Relaxed structures from a DFT study of Co at the Σ27 (115)[1-10] symmetric tilt grain boundary in fcc Cu

They can include metastable forms and reference structures, such as a clean host or a free molecule. Learned potentials proposed many of the starting structures, and made any amorphous part.

A periodic cell (CoCu215, net moment 1.9 μB), relaxed in r2SCAN with the first 30 atoms held:
216
Lattice="7.5851 0 0 0 13.1378 0 0 0 24.9664" pbc="T T T"
Cu 0 7.559 0.283
Cu 2.528 7.559 0.283
Cu 5.057 7.559 0.283
Cu 1.264 2.945 0.716
Cu 3.793 2.945 0.716
Cu 6.321 2.945 0.716
Cu 1.264 5.498 1.005
Cu 3.793 5.498 1.005
Cu 6.321 5.498 1.005
Cu 0 10.713 0.956
Cu 2.528 10.713 0.956
Cu 5.057 10.713 0.956
Cu 1.264 12.79 1.396
Cu 3.793 12.79 1.396
Cu 6.321 12.79 1.396
Cu 1.264 6.221 23.57
Cu 3.793 6.221 23.57
Cu 6.321 6.221 23.57
Cu 0 4.144 24.01
Cu 2.528 4.144 24.01
Cu 5.057 4.144 24.01
Cu 1.264 12.067 23.961
Cu 3.793 12.067 23.961
Cu 6.321 12.067 23.961
Cu 1.264 9.514 24.25
Cu 3.793 9.514 24.25
Cu 6.321 9.514 24.25
Cu 0 0.99 24.683
Cu 2.528 0.99 24.683
Cu 5.057 0.99 24.683
Cu 1.262 8.72 2.032
Cu 3.789 8.72 2.031
Cu 6.319 8.719 2.032
Cu 0.003 1.591 2.289
Cu 2.531 1.591 2.288
Cu 5.06 1.591 2.288
Cu 2.526 4.089 2.634
Cu 5.054 4.089 2.634
Cu 7.583 4.089 2.635
Cu 2.522 6.68 3.004
Cu 5.05 6.679 3.003
Cu 7.579 6.68 3.004
Cu 1.263 10.974 3.089
Cu 3.791 10.974 3.089
Cu 6.319 10.974 3.089
Cu 1.266 0.132 3.818
Cu 3.794 0.132 3.817
Cu 6.323 0.132 3.817
Cu 1.262 2.544 4.236
Cu 3.79 2.544 4.237
Cu 6.319 2.544 4.237
Cu 2.521 9.14 4.168
Cu 5.05 9.14 4.165
Cu 7.579 9.14 4.168
Cu 1.257 4.979 4.604
Cu 3.785 4.98 4.603
Cu 6.313 4.979 4.603
Cu 1.251 7.337 5.237
Cu 3.78 7.339 5.237
Cu 6.306 7.338 5.236
Cu 2.525 11.63 5.165
Cu 5.053 11.63 5.163
Cu 7.582 11.629 5.164
Cu 2.523 0.909 5.814
Cu 5.052 0.91 5.812
Cu 7.581 0.909 5.813
Cu 2.518 3.294 6.243
Cu 5.047 3.296 6.242
Cu 7.575 3.294 6.243
Cu 1.253 9.856 6.233
Cu 3.783 9.856 6.232
Cu 6.309 9.855 6.231
Cu 2.513 5.678 6.671
Cu 5.04 5.68 6.671
Cu 7.568 5.678 6.671
Cu 1.256 12.383 7.244
Cu 3.788 12.387 7.239
Cu 6.312 12.385 7.239
Cu 2.511 8.091 7.317
Cu 5.039 8.093 7.321
Cu 7.566 8.089 7.316
Cu 1.252 1.611 7.876
Cu 3.781 1.612 7.875
Cu 6.308 1.61 7.877
Cu 1.245 4.043 8.252
Cu 3.775 4.044 8.252
Cu 6.301 4.044 8.252
Cu 2.518 10.576 8.297
Cu 5.042 10.576 8.3
Cu 7.566 10.572 8.295
Cu 1.24 6.454 8.67
Cu 3.769 6.455 8.672
Cu 6.297 6.454 8.672
Cu 1.243 8.754 9.391
Cu 3.77 8.754 9.396
Cu 6.302 8.753 9.397
Cu 5.045 13.046 9.465
Cu 7.572 13.048 9.458
Cu 2.52 13.051 9.456
Cu 2.511 2.493 9.851
Cu 5.039 2.49 9.852
Cu 7.567 2.492 9.851
Cu 2.502 4.995 10.203
Cu 5.031 4.994 10.204
Cu 7.56 4.994 10.203
Co 1.251 11.034 10.426
Cu 3.776 11.017 10.437
Cu 6.306 11.017 10.436
Cu 1.244 6.94 11.091
Cu 3.773 6.941 11.093
Cu 6.301 6.941 11.093
Cu 1.248 1.052 11.466
Cu 3.775 1.061 11.472
Cu 6.308 1.061 11.473
Cu 2.504 9.026 11.526
Cu 5.035 9.024 11.525
Cu 7.565 9.027 11.527
Cu 1.239 3.622 11.765
Cu 3.767 3.626 11.767
Cu 6.296 3.625 11.767
Cu 2.513 12.138 12.22
Cu 5.04 12.141 12.21
Cu 7.565 12.136 12.223
Cu 2.51 5.588 12.761
Cu 5.039 5.586 12.763
Cu 7.568 5.588 12.762
Cu 1.24 10.187 13.227
Cu 3.768 10.188 13.22
Cu 6.295 10.187 13.22
Cu 2.504 2.43 13.438
Cu 5.032 2.429 13.437
Cu 7.561 2.43 13.439
Cu 1.251 7.644 13.495
Cu 3.778 7.644 13.494
Cu 6.308 7.644 13.495
Cu 1.244 0.356 13.882
Cu 3.774 0.355 13.881
Cu 6.299 0.356 13.883
Cu 1.247 4.429 14.516
Cu 3.775 4.43 14.516
Cu 6.304 4.43 14.516
Cu 2.503 11.556 14.782
Cu 5.03 11.555 14.778
Cu 7.558 11.555 14.784
Cu 2.513 9.053 15.131
Cu 5.04 9.053 15.129
Cu 7.568 9.052 15.132
Cu 2.518 6.468 15.493
Cu 5.046 6.467 15.492
Cu 7.574 6.467 15.493
Cu 1.242 2.174 15.572
Cu 3.771 2.174 15.571
Cu 6.298 2.175 15.572
Cu 1.236 13.018 16.306
Cu 3.765 13.018 16.305
Cu 6.292 13.018 16.306
Cu 2.514 4.006 16.656
Cu 5.042 4.006 16.656
Cu 7.57 4.006 16.656
Cu 1.246 10.605 16.726
Cu 3.775 10.606 16.726
Cu 6.302 10.606 16.727
Cu 1.255 8.169 17.095
Cu 3.784 8.169 17.095
Cu 6.31 8.169 17.095
Cu 2.508 1.521 17.651
Cu 5.036 1.521 17.651
Cu 7.565 1.521 17.651
Cu 1.258 5.809 17.722
Cu 3.786 5.81 17.723
Cu 6.315 5.81 17.723
Cu 2.51 12.243 18.302
Cu 5.038 12.243 18.302
Cu 7.566 12.243 18.302
Cu 1.253 3.29 18.724
Cu 3.782 3.29 18.724
Cu 6.31 3.29 18.724
Cu 2.518 9.857 18.729
Cu 5.046 9.857 18.73
Cu 7.575 9.857 18.729
Cu 2.527 7.471 19.154
Cu 5.055 7.471 19.156
Cu 7.583 7.471 19.155
Cu 1.249 0.766 19.732
Cu 3.778 0.766 19.732
Cu 6.306 0.765 19.732
Cu 2.527 5.057 19.802
Cu 5.055 5.057 19.803
Cu 7.583 5.057 19.802
Cu 1.254 11.544 20.365
Cu 3.783 11.544 20.366
Cu 6.311 11.544 20.366
Cu 1.262 9.108 20.732
Cu 3.79 9.108 20.732
Cu 6.319 9.108 20.732
Cu 2.522 2.573 20.792
Cu 5.05 2.573 20.792
Cu 7.578 2.573 20.792
Cu 1.27 6.697 21.15
Cu 3.799 6.697 21.151
Cu 6.328 6.697 21.151
Cu 1.263 4.402 21.879
Cu 3.792 4.403 21.879
Cu 6.32 4.403 21.879
Cu 2.521 0.106 21.962
Cu 5.049 0.106 21.963
Cu 7.578 0.106 21.962
Cu 2.525 10.655 22.333
Cu 5.053 10.655 22.333
Cu 7.582 10.655 22.332
Cu 0.005 8.159 22.679
Cu 2.533 8.159 22.679
Cu 5.061 8.159 22.679
Cu 1.262 2.146 22.93
Cu 3.79 2.147 22.93
Cu 6.318 2.147 22.93

A periodic cell (Cu216), relaxed in r2SCAN with the first 30 atoms held:
216
Lattice="7.5851 0 0 0 13.1378 0 0 0 24.9664" pbc="T T T"
Cu 0 7.559 0.283
Cu 2.528 7.559 0.283
Cu 5.057 7.559 0.283
Cu 1.264 2.945 0.716
Cu 3.793 2.945 0.716
Cu 6.321 2.945 0.716
Cu 1.264 5.498 1.005
Cu 3.793 5.498 1.005
Cu 6.321 5.498 1.005
Cu 0 10.713 0.956
Cu 2.528 10.713 0.956
Cu 5.057 10.713 0.956
Cu 1.264 12.79 1.396
Cu 3.793 12.79 1.396
Cu 6.321 12.79 1.396
Cu 1.264 6.221 23.57
Cu 3.793 6.221 23.57
Cu 6.321 6.221 23.57
Cu 0 4.144 24.01
Cu 2.528 4.144 24.01
Cu 5.057 4.144 24.01
Cu 1.264 12.067 23.961
Cu 3.793 12.067 23.961
Cu 6.321 12.067 23.961
Cu 1.264 9.514 24.25
Cu 3.793 9.514 24.25
Cu 6.321 9.514 24.25
Cu 0 0.99 24.683
Cu 2.528 0.99 24.683
Cu 5.057 0.99 24.683
Cu 1.262 8.719 2.034
Cu 3.79 8.719 2.034
Cu 6.319 8.719 2.034
Cu 0.003 1.591 2.288
Cu 2.531 1.591 2.288
Cu 5.06 1.591 2.289
Cu 2.526 4.088 2.634
Cu 5.055 4.088 2.634
Cu 7.583 4.088 2.634
Cu 2.522 6.679 3.005
Cu 5.051 6.679 3.005
Cu 7.579 6.679 3.005
Cu 1.263 10.973 3.089
Cu 3.791 10.973 3.089
Cu 6.32 10.973 3.089
Cu 1.266 0.131 3.818
Cu 3.794 0.131 3.818
Cu 6.323 0.131 3.819
Cu 1.262 2.542 4.237
Cu 3.79 2.542 4.237
Cu 6.318 2.542 4.237
Cu 2.522 9.142 4.172
Cu 5.05 9.142 4.172
Cu 7.579 9.142 4.173
Cu 1.257 4.977 4.603
Cu 3.785 4.977 4.603
Cu 6.313 4.977 4.603
Cu 1.251 7.337 5.238
Cu 3.78 7.337 5.237
Cu 6.308 7.337 5.238
Cu 2.525 11.627 5.166
Cu 5.053 11.627 5.166
Cu 7.582 11.627 5.166
Cu 2.524 0.905 5.816
Cu 5.052 0.905 5.816
Cu 7.58 0.905 5.816
Cu 2.518 3.29 6.243
Cu 5.046 3.29 6.243
Cu 7.575 3.29 6.243
Cu 1.254 9.858 6.241
Cu 3.782 9.858 6.241
Cu 6.31 9.858 6.241
Cu 2.512 5.675 6.669
Cu 5.04 5.675 6.669
Cu 7.569 5.675 6.669
Cu 1.257 12.38 7.246
Cu 3.785 12.38 7.246
Cu 6.313 12.38 7.246
Cu 2.51 8.089 7.319
Cu 5.039 8.089 7.319
Cu 7.567 8.089 7.319
Cu 1.252 1.602 7.882
Cu 3.78 1.602 7.882
Cu 6.308 1.603 7.882
Cu 1.246 4.038 8.249
Cu 3.774 4.038 8.249
Cu 6.302 4.038 8.249
Cu 2.514 10.575 8.31
Cu 5.042 10.574 8.31
Cu 7.571 10.575 8.31
Cu 1.241 6.449 8.668
Cu 3.769 6.449 8.668
Cu 6.297 6.449 8.668
Cu 1.244 8.745 9.397
Cu 3.772 8.745 9.397
Cu 6.301 8.745 9.397
Cu 2.516 13.037 9.476
Cu 5.044 13.037 9.476
Cu 7.572 13.037 9.476
Cu 2.51 2.49 9.851
Cu 5.039 2.49 9.851
Cu 7.567 2.49 9.851
Cu 2.503 4.989 10.198
Cu 5.031 4.989 10.198
Cu 7.56 4.989 10.198
Cu 1.247 11 10.448
Cu 3.776 11 10.448
Cu 6.304 11 10.448
Cu 1.245 6.929 11.091
Cu 3.773 6.929 11.091
Cu 6.301 6.929 11.091
Cu 1.248 1.074 11.476
Cu 3.776 1.074 11.476
Cu 6.305 1.074 11.476
Cu 2.506 9.008 11.53
Cu 5.035 9.008 11.53
Cu 7.563 9.007 11.53
Cu 1.239 3.63 11.768
Cu 3.767 3.63 11.768
Cu 6.296 3.63 11.768
Cu 2.511 12.152 12.204
Cu 5.039 12.152 12.204
Cu 7.568 12.152 12.204
Cu 2.51 5.587 12.767
Cu 5.039 5.587 12.767
Cu 7.567 5.587 12.767
Cu 1.24 10.199 13.206
Cu 3.768 10.198 13.206
Cu 6.297 10.198 13.206
Cu 2.504 2.439 13.443
Cu 5.032 2.439 13.443
Cu 7.561 2.439 13.443
Cu 1.25 7.646 13.494
Cu 3.779 7.646 13.494
Cu 6.307 7.646 13.494
Cu 1.244 0.361 13.878
Cu 3.773 0.361 13.878
Cu 6.301 0.361 13.878
Cu 1.247 4.435 14.524
Cu 3.775 4.435 14.524
Cu 6.303 4.435 14.524
Cu 2.502 11.559 14.773
Cu 5.031 11.559 14.773
Cu 7.559 11.559 14.773
Cu 2.513 9.061 15.122
Cu 5.041 9.061 15.122
Cu 7.57 9.061 15.122
Cu 2.517 6.474 15.492
Cu 5.045 6.474 15.493
Cu 7.574 6.474 15.492
Cu 1.242 2.176 15.574
Cu 3.77 2.176 15.574
Cu 6.298 2.176 15.574
Cu 1.236 13.02 16.302
Cu 3.764 13.02 16.302
Cu 6.293 13.02 16.302
Cu 2.513 4.007 16.66
Cu 5.042 4.007 16.66
Cu 7.57 4.007 16.66
Cu 1.246 10.61 16.722
Cu 3.775 10.609 16.722
Cu 6.303 10.61 16.721
Cu 1.255 8.174 17.09
Cu 3.783 8.174 17.09
Cu 6.312 8.174 17.09
Cu 2.508 1.521 17.652
Cu 5.036 1.521 17.652
Cu 7.565 1.521 17.652
Cu 1.258 5.814 17.721
Cu 3.786 5.814 17.721
Cu 6.314 5.814 17.721
Cu 2.509 12.244 18.3
Cu 5.038 12.244 18.3
Cu 7.566 12.244 18.3
Cu 1.253 3.289 18.727
Cu 3.781 3.289 18.727
Cu 6.31 3.289 18.727
Cu 2.519 9.859 18.726
Cu 5.047 9.859 18.726
Cu 7.575 9.859 18.726
Cu 2.527 7.474 19.152
Cu 5.055 7.474 19.152
Cu 7.584 7.474 19.152
Cu 1.249 0.766 19.732
Cu 3.778 0.766 19.732
Cu 6.306 0.766 19.732
Cu 2.527 5.059 19.8
Cu 5.055 5.059 19.8
Cu 7.583 5.059 19.8
Cu 1.254 11.544 20.364
Cu 3.783 11.544 20.364
Cu 6.311 11.544 20.364
Cu 1.262 9.109 20.73
Cu 3.79 9.109 20.73
Cu 6.319 9.109 20.73
Cu 2.522 2.573 20.793
Cu 5.05 2.573 20.793
Cu 7.578 2.573 20.793
Cu 1.271 6.699 21.149
Cu 3.799 6.699 21.149
Cu 6.327 6.699 21.149
Cu 1.264 4.404 21.878
Cu 3.792 4.404 21.878
Cu 6.32 4.404 21.878
Cu 2.521 0.106 21.963
Cu 5.049 0.106 21.962
Cu 7.578 0.106 21.963
Cu 2.525 10.655 22.332
Cu 5.054 10.655 22.332
Cu 7.582 10.655 22.332
Cu 0.004 8.159 22.678
Cu 2.533 8.159 22.678
Cu 5.061 8.159 22.678
Cu 1.262 2.147 22.93
Cu 3.79 2.147 22.93
Cu 6.318 2.147 22.93

A slab (CoCu215, net moment 1.9 μB), relaxed in r2SCAN with the first 30 atoms held:
216
Lattice="7.5851 0 0 0 13.1378 0 0 0 37.52" pbc="T T F"
Cu 1.266 6.223 17.369
Cu 3.794 6.223 17.369
Cu 6.323 6.223 17.369
Cu 1.266 12.188 17.697
Cu 3.794 12.188 17.697
Cu 6.323 12.188 17.697
Cu 0.002 4.132 17.846
Cu 2.53 4.132 17.846
Cu 5.058 4.132 17.846
Cu 1.266 9.626 17.923
Cu 3.794 9.626 17.923
Cu 6.323 9.626 17.923
Cu 0.002 1.092 18.563
Cu 2.53 1.092 18.563
Cu 5.058 1.092 18.563
Cu 0.002 7.661 18.952
Cu 2.53 7.661 18.952
Cu 5.058 7.661 18.952
Cu 1.266 3.057 19.593
Cu 3.794 3.057 19.593
Cu 6.323 3.057 19.593
Cu 0.002 10.701 19.669
Cu 2.53 10.701 19.669
Cu 5.058 10.701 19.669
Cu 1.266 5.619 19.819
Cu 3.794 5.619 19.819
Cu 6.323 5.619 19.819
Cu 1.266 12.792 20.146
Cu 3.794 12.792 20.146
Cu 6.323 12.792 20.146
Cu 2.512 5.335 6.495
Cu 5.04 5.335 6.495
Cu 7.569 5.335 6.495
Cu 1.251 9.743 7.047
Cu 3.78 9.743 7.047
Cu 6.308 9.743 7.046
Cu 2.514 2.806 7.161
Cu 5.043 2.806 7.161
Cu 7.571 2.806 7.161
Cu 1.256 0.558 7.466
Cu 3.784 0.558 7.466
Cu 6.312 0.558 7.466
Cu 1.25 7.218 7.537
Cu 3.778 7.218 7.537
Cu 6.306 7.218 7.537
Cu 2.515 11.55 8.201
Cu 7.572 11.55 8.202
Cu 5.043 11.55 8.201
Cu 1.248 4.643 8.418
Cu 3.777 4.642 8.419
Cu 6.305 4.642 8.418
Cu 2.516 8.921 8.934
Cu 5.045 8.921 8.934
Cu 7.573 8.921 8.934
Cu 1.248 2.26 9.215
Cu 3.776 2.26 9.215
Cu 6.305 2.26 9.215
Cu 2.515 6.473 9.624
Cu 5.044 6.473 9.624
Cu 7.572 6.473 9.625
Cu 1.25 13.012 9.818
Cu 3.779 13.012 9.818
Cu 6.307 13.012 9.818
Cu 1.256 10.632 10.334
Cu 3.785 10.632 10.333
Cu 6.313 10.632 10.334
Cu 2.515 4 10.491
Cu 5.044 4 10.491
Cu 7.572 4 10.491
Cu 1.256 8.223 10.974
Cu 3.784 8.223 10.974
Cu 6.312 8.223 10.974
Cu 2.517 1.516 11.254
Cu 5.046 1.516 11.254
Cu 7.574 1.516 11.254
Cu 1.258 5.774 11.681
Cu 3.786 5.774 11.68
Cu 6.314 5.774 11.681
Cu 2.521 12.273 11.887
Cu 5.05 12.273 11.887
Cu 7.578 12.273 11.887
Cu 2.526 9.913 12.443
Cu 5.054 9.913 12.442
Cu 7.583 9.913 12.443
Cu 1.259 3.221 12.522
Cu 3.787 3.221 12.522
Cu 6.316 3.221 12.522
Cu 2.527 7.495 12.996
Cu 5.055 7.495 12.996
Cu 7.584 7.495 12.996
Cu 1.257 0.788 13.368
Cu 3.785 0.788 13.368
Cu 6.314 0.788 13.368
Cu 0 4.984 13.67
Cu 2.528 4.984 13.67
Cu 5.057 4.984 13.67
Cu 1.263 11.582 14.011
Cu 3.792 11.582 14.011
Cu 6.32 11.582 14.011
Cu 1.267 9.147 14.482
Cu 3.795 9.147 14.482
Cu 6.324 9.147 14.482
Cu 2.526 2.526 14.599
Cu 5.054 2.526 14.599
Cu 7.583 2.526 14.599
Cu 1.269 6.677 14.953
Cu 3.797 6.677 14.953
Cu 6.325 6.678 14.953
Cu 2.524 0.129 15.626
Cu 5.053 0.129 15.626
Cu 7.581 0.129 15.626
Cu 1.265 4.363 15.723
Cu 3.793 4.363 15.724
Cu 6.321 4.363 15.724
Cu 0.001 10.745 16.03
Cu 2.529 10.745 16.03
Cu 5.058 10.745 16.03
Cu 0.006 8.187 16.425
Cu 2.534 8.187 16.425
Cu 5.063 8.187 16.425
Cu 1.263 2.1 16.736
Cu 3.791 2.1 16.736
Cu 6.319 2.1 16.737
Cu 1.263 8.669 20.779
Cu 3.791 8.668 20.779
Cu 6.319 8.669 20.779
Cu 0.006 1.618 21.091
Cu 2.534 1.618 21.091
Cu 5.063 1.618 21.091
Cu 0.001 4.176 21.486
Cu 2.529 4.176 21.486
Cu 5.058 4.176 21.486
Cu 1.265 10.932 21.791
Cu 3.793 10.931 21.792
Cu 6.321 10.932 21.791
Cu 2.523 6.698 21.89
Cu 5.053 6.698 21.89
Cu 7.581 6.698 21.89
Cu 1.269 0.108 22.562
Cu 3.798 0.107 22.56
Cu 6.326 0.108 22.562
Cu 2.526 9.095 22.917
Cu 5.055 9.095 22.916
Cu 7.583 9.095 22.916
Cu 1.267 2.578 23.034
Cu 3.796 2.578 23.033
Cu 6.324 2.578 23.034
Cu 1.262 5.012 23.505
Cu 3.791 5.013 23.504
Cu 6.32 5.012 23.505
Cu 0 11.553 23.845
Cu 2.529 11.554 23.845
Cu 5.056 11.553 23.845
Cu 1.257 7.356 24.147
Cu 3.786 7.357 24.147
Cu 6.314 7.356 24.147
Cu 2.528 0.924 24.518
Cu 5.055 0.924 24.518
Cu 7.584 0.925 24.518
Cu 1.259 9.79 24.994
Cu 3.787 9.79 24.994
Cu 6.316 9.791 24.994
Cu 2.527 3.343 25.071
Cu 5.054 3.344 25.071
Cu 7.583 3.343 25.077
Cu 2.521 5.704 25.627
Cu 5.05 5.705 25.627
Cu 7.578 5.704 25.628
Cu 1.258 12.342 25.835
Cu 3.787 12.342 25.837
Cu 6.315 12.341 25.835
Cu 2.518 8.085 26.261
Cu 5.046 8.086 26.262
Cu 7.574 8.085 26.261
Cu 1.257 1.653 26.541
Cu 3.785 1.653 26.541
Cu 6.312 1.652 26.542
Cu 2.516 10.569 27.026
Cu 5.045 10.569 27.025
Cu 7.573 10.568 27.026
Cu 1.259 4.064 27.183
Cu 3.785 4.063 27.179
Cu 6.311 4.064 27.183
Cu 1.251 6.444 27.698
Cu 3.779 6.443 27.696
Cu 6.306 6.444 27.698
Cu 2.514 13.043 27.893
Cu 5.047 13.043 27.893
Cu 7.573 13.045 27.892
Cu 1.249 8.829 28.3
Cu 3.778 8.828 28.301
Cu 6.306 8.828 28.3
Cu 2.516 2.352 28.583
Cu 5.044 2.353 28.584
Co 7.573 2.363 28.588
Cu 1.249 11.209 29.098
Cu 3.778 11.212 29.096
Cu 6.307 11.209 29.098
Cu 2.515 4.978 29.313
Cu 5.043 4.978 29.313
Cu 7.571 4.972 29.307
Cu 1.248 0.648 29.98
Cu 3.779 0.644 29.977
Cu 6.31 0.648 29.98
Cu 1.253 7.125 30.048
Cu 3.783 7.122 30.048
Cu 6.312 7.125 30.048
Cu 2.516 9.372 30.354
Cu 5.043 9.372 30.354
Cu 7.572 9.374 30.355
Cu 1.251 3.173 30.483
Cu 3.779 3.175 30.471
Cu 6.307 3.172 30.484
Cu 2.513 11.9 31.022
Cu 5.042 11.9 31.021
Cu 7.57 11.903 31.024

A slab (CoCu215, net moment 1.9 μB), relaxed in r2SCAN with the first 30 atoms held:
216
Lattice="7.5851 0 0 0 13.1378 0 0 0 37.52" pbc="T T F"
Cu 1.266 6.223 17.369
Cu 3.794 6.223 17.369
Cu 6.323 6.223 17.369
Cu 1.266 12.188 17.697
Cu 3.794 12.188 17.697
Cu 6.323 12.188 17.697
Cu 0.002 4.132 17.846
Cu 2.53 4.132 17.846
Cu 5.058 4.132 17.846
Cu 1.266 9.626 17.923
Cu 3.794 9.626 17.923
Cu 6.323 9.626 17.923
Cu 0.002 1.092 18.563
Cu 2.53 1.092 18.563
Cu 5.058 1.092 18.563
Cu 0.002 7.661 18.952
Cu 2.53 7.661 18.952
Cu 5.058 7.661 18.952
Cu 1.266 3.057 19.593
Cu 3.794 3.057 19.593
Cu 6.323 3.057 19.593
Cu 0.002 10.701 19.669
Cu 2.53 10.701 19.669
Cu 5.058 10.701 19.669
Cu 1.266 5.619 19.819
Cu 3.794 5.619 19.819
Cu 6.323 5.619 19.819
Cu 1.266 12.792 20.146
Cu 3.794 12.792 20.146
Cu 6.323 12.792 20.146
Cu 2.511 5.335 6.495
Cu 5.04 5.335 6.495
Cu 7.568 5.335 6.495
Cu 1.251 9.743 7.046
Cu 3.779 9.743 7.046
Cu 6.307 9.743 7.046
Cu 2.514 2.806 7.161
Cu 5.042 2.806 7.161
Cu 7.571 2.806 7.161
Cu 1.255 0.558 7.466
Cu 3.783 0.558 7.466
Cu 6.312 0.558 7.465
Cu 1.249 7.218 7.537
Cu 3.777 7.218 7.537
Cu 6.306 7.218 7.537
Cu 2.514 11.55 8.201
Cu 5.043 11.55 8.201
Cu 7.571 11.55 8.201
Cu 1.248 4.643 8.418
Cu 3.776 4.643 8.418
Cu 6.305 4.643 8.418
Cu 2.516 8.921 8.934
Cu 5.044 8.921 8.934
Cu 7.572 8.921 8.934
Cu 1.248 2.261 9.215
Cu 3.776 2.261 9.215
Cu 6.304 2.261 9.215
Cu 2.515 6.473 9.624
Cu 5.043 6.473 9.624
Cu 7.571 6.473 9.624
Cu 1.25 13.012 9.818
Cu 3.778 13.012 9.817
Cu 6.306 13.012 9.817
Cu 1.256 10.633 10.333
Cu 3.784 10.632 10.333
Cu 6.312 10.633 10.333
Cu 2.515 4 10.491
Cu 5.043 4 10.49
Cu 7.571 4 10.491
Cu 1.255 8.223 10.973
Cu 3.783 8.223 10.973
Cu 6.312 8.223 10.973
Cu 2.517 1.517 11.254
Cu 5.045 1.516 11.254
Cu 7.573 1.517 11.254
Cu 1.257 5.774 11.68
Cu 3.785 5.774 11.68
Cu 6.314 5.774 11.68
Cu 2.521 12.274 11.887
Cu 5.049 12.274 11.887
Cu 7.577 12.274 11.887
Cu 2.526 9.914 12.442
Cu 5.054 9.913 12.442
Cu 7.582 9.913 12.442
Cu 1.258 3.222 12.522
Cu 3.787 3.222 12.522
Cu 6.315 3.222 12.522
Cu 2.526 7.495 12.996
Cu 5.055 7.495 12.996
Cu 7.583 7.495 12.996
Cu 1.257 0.788 13.368
Cu 3.785 0.788 13.368
Cu 6.313 0.788 13.368
Cu -0.001 4.984 13.67
Cu 2.528 4.985 13.67
Cu 5.056 4.985 13.67
Cu 1.263 11.582 14.011
Cu 3.791 11.582 14.011
Cu 6.319 11.582 14.011
Cu 1.266 9.148 14.481
Cu 3.795 9.148 14.482
Cu 6.323 9.148 14.482
Cu 2.526 2.526 14.599
Cu 5.054 2.526 14.6
Cu 7.582 2.526 14.599
Cu 1.268 6.678 14.953
Cu 3.796 6.678 14.953
Cu 6.325 6.678 14.953
Cu 2.524 0.129 15.626
Cu 5.052 0.129 15.626
Cu 7.581 0.129 15.626
Cu 1.264 4.363 15.723
Cu 3.793 4.364 15.723
Cu 6.321 4.363 15.724
Cu 0.001 10.745 16.03
Cu 2.529 10.745 16.03
Cu 5.058 10.745 16.03
Cu 0.006 8.187 16.425
Cu 2.534 8.187 16.425
Cu 5.062 8.187 16.425
Cu 1.263 2.1 16.736
Cu 3.791 2.1 16.736
Cu 6.32 2.1 16.737
Cu 1.263 8.667 20.78
Cu 3.792 8.668 20.779
Cu 6.32 8.667 20.779
Cu 0.007 1.617 21.091
Cu 2.535 1.617 21.091
Cu 5.063 1.617 21.09
Cu 0.002 4.176 21.486
Cu 2.529 4.176 21.486
Cu 5.058 4.176 21.486
Cu 1.266 10.931 21.791
Cu 3.794 10.931 21.791
Cu 6.322 10.931 21.791
Cu 2.525 6.697 21.891
Cu 5.053 6.697 21.89
Cu 7.581 6.697 21.891
Cu 1.27 0.107 22.562
Cu 3.799 0.107 22.561
Cu 6.326 0.107 22.561
Cu 2.527 9.094 22.917
Cu 5.056 9.094 22.916
Cu 7.584 9.094 22.917
Cu 1.268 2.577 23.034
Cu 3.796 2.578 23.034
Cu 6.324 2.578 23.034
Cu 1.264 5.012 23.506
Cu 3.792 5.012 23.505
Cu 6.32 5.012 23.505
Cu 0.001 11.552 23.845
Cu 2.53 11.552 23.844
Cu 5.058 11.552 23.845
Cu 1.258 7.355 24.148
Cu 3.787 7.356 24.149
Cu 6.314 7.356 24.149
Cu 0 0.924 24.519
Cu 2.528 0.923 24.519
Cu 5.056 0.924 24.519
Cu 1.261 9.789 24.994
Cu 3.789 9.789 24.995
Cu 6.317 9.789 24.995
Cu 2.527 3.342 25.073
Cu 5.056 3.343 25.073
Cu 7.584 3.343 25.073
Cu 2.523 5.703 25.629
Cu 5.051 5.703 25.629
Cu 7.579 5.703 25.63
Cu 1.26 12.339 25.837
Cu 3.788 12.34 25.834
Cu 6.316 12.34 25.834
Cu 2.519 8.082 26.262
Cu 5.048 8.084 26.265
Cu 7.576 8.082 26.262
Cu 1.257 1.652 26.541
Cu 3.785 1.653 26.541
Cu 6.314 1.653 26.541
Cu 2.518 10.566 27.029
Cu 5.047 10.566 27.028
Cu 7.574 10.566 27.029
Cu 1.257 4.06 27.181
Cu 3.786 4.062 27.182
Cu 6.315 4.062 27.182
Cu 1.253 6.439 27.699
Cu 3.781 6.442 27.7
Cu 6.309 6.442 27.7
Cu 2.518 13.041 27.891
Cu 5.046 13.041 27.888
Cu 7.573 13.041 27.891
Cu 1.251 8.827 28.3
Cu 3.778 8.828 28.304
Cu 6.309 8.828 28.304
Cu 5.047 2.349 28.581
Cu 2.518 2.351 28.581
Cu 7.575 2.351 28.582
Co 1.25 11.22 29.114
Cu 3.78 11.212 29.102
Cu 6.306 11.213 29.103
Cu 2.517 4.978 29.316
Cu 5.045 4.976 29.314
Cu 7.573 4.977 29.316
Cu 1.251 0.637 29.974
Cu 3.779 0.644 29.978
Cu 6.308 0.644 29.977
Cu 1.257 7.122 30.051
Cu 3.786 7.123 30.052
Cu 6.313 7.123 30.052
Cu 2.514 9.377 30.358
Cu 5.045 9.368 30.357
Cu 7.575 9.376 30.358
Cu 1.254 3.168 30.47
Cu 3.783 3.168 30.47
Cu 6.309 3.168 30.47
Cu 2.516 11.898 31.041
Cu 5.042 11.904 31.026
Cu 7.568 11.899 31.042
